Relaxed surfaces of Er4Zr3O12 (P-1)

Miller indices refer to the conventional cell with roughly a = 6.3 Å, b = 6.3 Å, c = 6.5 Å, alpha = 99.8°, beta = 98.8°, gamma = 99.5°. A slab's termination, or an adsorbate's site, needn't be the most stable one. Unless it was free, the lattice is the bulk crystal's, which may come from another functional.

A (01-2) slab (16 Er, 48 O and 12 Zr atoms), relaxed in r2SCAN:
76
Lattice="6.2746 0 0 3.0725 12.8181 0 0 0 26.4002" pbc="T T F"
O 4.002 7.457 7.697
O 7.101 5.502 7.825
O 4.331 3.563 7.927
O 7.367 8.985 7.999
O 4.332 0.276 8.1
O 0.678 2.01 8.211
Er 3.106 5.491 8.351
Er 2.926 1.934 8.559
Zr 6.187 3.967 8.729
Er 6.044 7.388 8.703
Er 6.571 10.949 8.727
Zr 6.202 0.134 8.8
Zr 2.969 8.83 8.795
O 8.829 10.963 8.863
O 5.025 12.572 9.152
O 4.93 9.375 9.312
O 2.113 3.92 9.553
O 5.007 5.577 9.572
O 2.352 7.079 9.716
O 3.244 1.838 10.672
O 6.008 0.2 10.812
O 6.167 3.483 10.823
O 6.538 10.924 10.92
O 6.324 7.641 11.052
O 2.679 9.361 11.179
Er 2.187 0.032 11.374
Zr 2.001 3.497 11.517
Er 4.94 9.259 11.538
Er 5.386 5.504 11.722
Zr 1.975 7.354 11.718
Zr 8.325 11.31 11.85
Er 5.087 1.975 11.962
O 1.358 5.426 12.045
O 3.984 7.175 12.256
O 3.84 3.87 12.375
O 4.127 11.332 12.534
O 1.274 1.772 12.551
O 4.042 0.059 12.654
O 5.244 9.271 13.746
O 8.011 7.558 13.849
O 8.23 10.816 13.866
O 5.445 5.46 14.025
O 5.301 2.155 14.144
O 1.652 3.904 14.355
Er 4.198 7.355 14.438
Zr 4.033 10.838 14.55
Zr 1.035 1.976 14.682
Er 3.899 3.826 14.679
Er 4.345 0.071 14.863
Zr 7.284 5.833 14.883
Er 7.098 9.297 15.026
O 3.404 12.787 15.221
O 2.961 1.689 15.348
O 5.82 11.223 15.48
O 3.118 5.847 15.577
O 3.277 9.13 15.588
O 6.041 7.491 15.728
O 0.659 2.25 16.684
O 4.278 3.753 16.828
O 7.172 5.409 16.847
O 7.428 12.773 17.088
O 7.332 9.576 17.248
O 3.529 11.185 17.537
Zr 6.316 0.5 17.605
Zr 3.083 9.195 17.6
Er 3.241 1.942 17.697
Zr 3.098 5.363 17.672
Er 5.787 11.199 17.673
Er 6.36 7.396 17.842
Er 6.179 3.838 18.049
O 2.333 7.32 18.189
O 4.954 9.054 18.3
O 1.918 0.345 18.401
O 4.955 5.767 18.473
O 2.184 3.828 18.575
O 5.283 1.873 18.703

A (111) slab (16 Er, 48 O and 12 Zr atoms), relaxed in r2SCAN:
76
Lattice="9.6146 0 0 4.6865 8.4729 0 0 0 26.7719" pbc="T T F"
O 6.081 4.43 7.943
O 2.872 3.616 8.001
O 5.572 1.167 8.086
O 13.031 7.064 8.225
O 6.594 8.383 8.26
O 8.733 1.871 8.368
Zr 7.393 0.375 8.689
Er 1.433 2.002 8.748
Zr 4.765 3.076 8.734
Er 5.555 6.489 8.728
Er 7.975 3.936 9.083
Zr 11.863 5.404 9.136
Er 8.649 8.138 9.064
O 10.678 7.23 9.319
O 10.251 4.096 9.378
O 7.632 6.102 9.496
O 3.556 1.68 9.824
O 4.116 4.884 9.872
O 6.359 2.896 10.152
O 7.815 0.394 10.672
O 1.121 1.703 10.897
O 5.5 7.009 10.957
O 11.506 5.598 11.214
O 8.282 4.326 11.337
O 8.66 7.748 11.322
Zr 7.333 6.177 11.599
Er 10.35 3.729 11.72
Er 10.931 7.682 11.707
Zr 9.582 0.285 11.893
Er 3.258 1.314 11.998
Zr 6.882 2.819 12.143
Er 3.933 5.331 12.064
O 5.549 1.276 12.402
O 2.836 3.399 12.495
O 5.973 4.684 12.45
O 8.763 2.043 12.804
O 13.103 7.379 12.87
O 1.61 0.141 13.122
O 7.857 6.15 13.65
O 10.664 7.385 13.902
O 10.318 4.249 13.968
O 3.493 1.608 14.322
O 6.63 2.893 14.277
O 3.917 5.015 14.369
Zr 2.584 3.473 14.629
Er 5.533 0.96 14.708
Er 6.209 4.977 14.774
Zr 9.499 6.007 14.879
Er 8.731 2.562 15.052
Er 12.836 7.082 15.065
Zr 2.133 0.114 15.173
O 1.185 1.966 15.435
O 5.492 7.016 15.45
O 7.575 0.694 15.558
O 8.653 7.756 15.815
O 8.345 4.589 15.875
O 11.266 5.898 16.1
O 3.107 3.396 16.62
O 5.35 1.407 16.9
O 5.91 4.612 16.948
O 1.835 0.189 17.276
O 8.83 2.196 17.394
O 13.089 7.535 17.453
Zr 7.218 0.887 17.635
Er 1.491 2.356 17.689
Er 5.503 6.626 17.708
Zr 4.702 3.215 18.038
Er 8.033 4.29 18.024
Er 8.598 8.275 18.044
Zr 11.688 5.917 18.083
O 10.348 4.421 18.404
O 7.559 6.381 18.512
O 10.737 7.7 18.547
O 3.894 5.125 18.686
O 3.385 1.861 18.829
O 6.594 2.676 18.771

A (1-20) slab (16 Er, 48 O and 12 Zr atoms), relaxed in r2SCAN:
76
Lattice="6.4845 0 0 2.9872 12.7396 0 0 0 26.1396" pbc="T T F"
O 5.162 12.54 7.638
O 5.22 9.059 7.831
O 8.284 11.231 7.922
O 5.309 1.495 8.017
O 1.718 7.297 8.015
O 5.401 5.707 8.086
Er 3.918 7.349 8.495
Zr 4.238 10.79 8.456
Zr 4.038 0.004 8.592
Er 7.399 9.343 8.614
Er 4.571 3.517 8.717
Zr 7.304 5.589 8.745
Er 0.901 1.424 8.765
O 6.81 3.607 9.004
O 2.978 1.921 9.184
O 2.935 5.148 9.312
O 3.092 9.325 9.409
O 6.04 10.938 9.514
O 3.623 12.226 9.816
O 4.341 7.173 10.607
O 7.035 5.873 10.675
O 4.471 0.229 10.782
O 7.264 8.776 10.824
O 4.495 3.517 10.863
O 0.735 1.855 11.049
Er 2.982 1.859 11.417
Zr 3.36 5.355 11.355
Zr 6.42 0.002 11.628
Er 6.523 3.876 11.615
Er 2.94 8.869 11.586
Er 6.49 10.859 11.649
Zr 6.065 7.416 11.787
O 8.674 10.897 12.138
O 5.024 9.202 12.222
O 2.196 3.929 12.306
O 5.026 12.499 12.332
O 5.094 5.541 12.524
O 2.431 6.854 12.489
O 3.427 1.755 13.615
O 6.089 0.442 13.651
O 6.324 3.367 13.834
O 6.482 7.537 13.807
O 6.484 10.834 13.917
O 2.834 9.139 14.002
Zr 5.442 12.62 14.353
Er 1.997 3.42 14.525
Zr 2.1 7.294 14.512
Er 5.018 9.177 14.49
Er 8.568 11.167 14.553
Er 5.539 5.438 14.722
Zr 5.161 1.941 14.785
O 1.301 5.442 15.09
O 4.025 3.779 15.276
O 4.243 11.26 15.316
O 4.05 7.067 15.357
O 4.18 0.123 15.533
O 1.485 1.423 15.464
O 7.885 7.81 16.324
O 5.467 9.098 16.626
O 8.416 10.711 16.73
O 5.585 2.149 16.828
O 5.543 5.376 16.956
O 1.711 3.689 17.136
Zr 1.217 1.707 17.394
Er 3.949 3.78 17.422
Er 7.619 5.872 17.374
Zr 4.482 7.293 17.548
Er 4.108 10.693 17.525
Er 7.589 12.687 17.644
Zr 7.27 9.246 17.684
O 0.318 -0.001 18.125
O 3.12 1.589 18.054
O 3.211 5.801 18.123
O 3.223 8.805 18.218
O 6.288 10.977 18.309
O 6.345 7.496 18.502

A (20-1) slab (16 Er, 48 O and 12 Zr atoms), relaxed in r2SCAN:
76
Lattice="6.3213 0 0 3.0585 13.1243 0 0 0 26.2167" pbc="T T F"
O 0.144 0.034 7.739
O 3.205 1.827 7.765
O 6.216 11.125 7.874
O 6.415 3.614 8.003
O 5.916 8.274 8.155
O 3.087 9.344 8.187
Er 7.347 13.098 8.322
Zr 7.379 9.674 8.631
Er 1.195 1.751 8.658
Zr 4.164 7.599 8.742
Er 4.098 11.448 8.651
Er 4.359 3.334 8.782
Zr 7.144 5.251 8.942
O 2.147 6.828 9.017
O 5.071 5.673 9.137
O 2.34 3.935 9.405
O 8.256 11.43 9.511
O 5.187 1.513 9.628
O 2.255 0.022 9.688
O 7.177 9.224 10.6
O 4.248 7.747 10.688
O 4.268 10.973 10.849
O 7.135 5.292 10.98
O 0.976 2.331 11.119
O 4.394 3.671 11.179
Er 1.963 7.404 11.357
Zr 5.373 1.76 11.631
Zr 2.317 3.812 11.55
Er 5.093 5.815 11.631
Er 8.476 10.943 11.623
Zr 5.067 12.821 11.665
Er 5.272 9.379 11.911
O 3.366 1.266 12.131
O 9.315 13.023 12.096
O 6.43 11.36 12.304
O 3.025 5.745 12.374
O 2.914 9.016 12.529
O 6.357 7.497 12.611
O 2.061 3.571 13.606
O 5.504 2.051 13.688
O 5.394 5.322 13.843
O 5.047 12.831 13.913
O 5.053 9.801 14.085
O 8.483 11.168 14.12
Er 3.146 1.688 14.306
Er 6.264 0.124 14.594
Er 3.326 5.252 14.586
Zr 3.046 9.308 14.585
Zr 6.409 11.371 14.552
Zr 6.101 7.256 14.666
Er 6.455 3.663 14.859
O 4.024 7.396 15.037
O 7.442 8.737 15.098
O 7.605 5.776 15.237
O 4.151 0.095 15.367
O 4.171 3.321 15.529
O 1.242 1.844 15.617
O 6.164 11.045 16.529
O 3.232 9.554 16.588
O 3.221 12.762 16.706
O 6.078 7.133 16.811
O 3.348 5.395 17.08
O 6.271 4.239 17.2
Zr 7.596 5.817 17.275
Er 4.059 7.733 17.435
Zr 4.254 3.469 17.475
Zr 1.039 1.393 17.586
Er 7.223 9.316 17.558
Er 7.379 12.744 17.566
Er 4.13 11.094 17.895
O 5.331 1.724 18.029
O 2.503 2.793 18.061
O 2.004 7.454 18.214
O 5.261 13.067 18.343
O 5.213 9.24 18.452
O 8.275 11.034 18.478
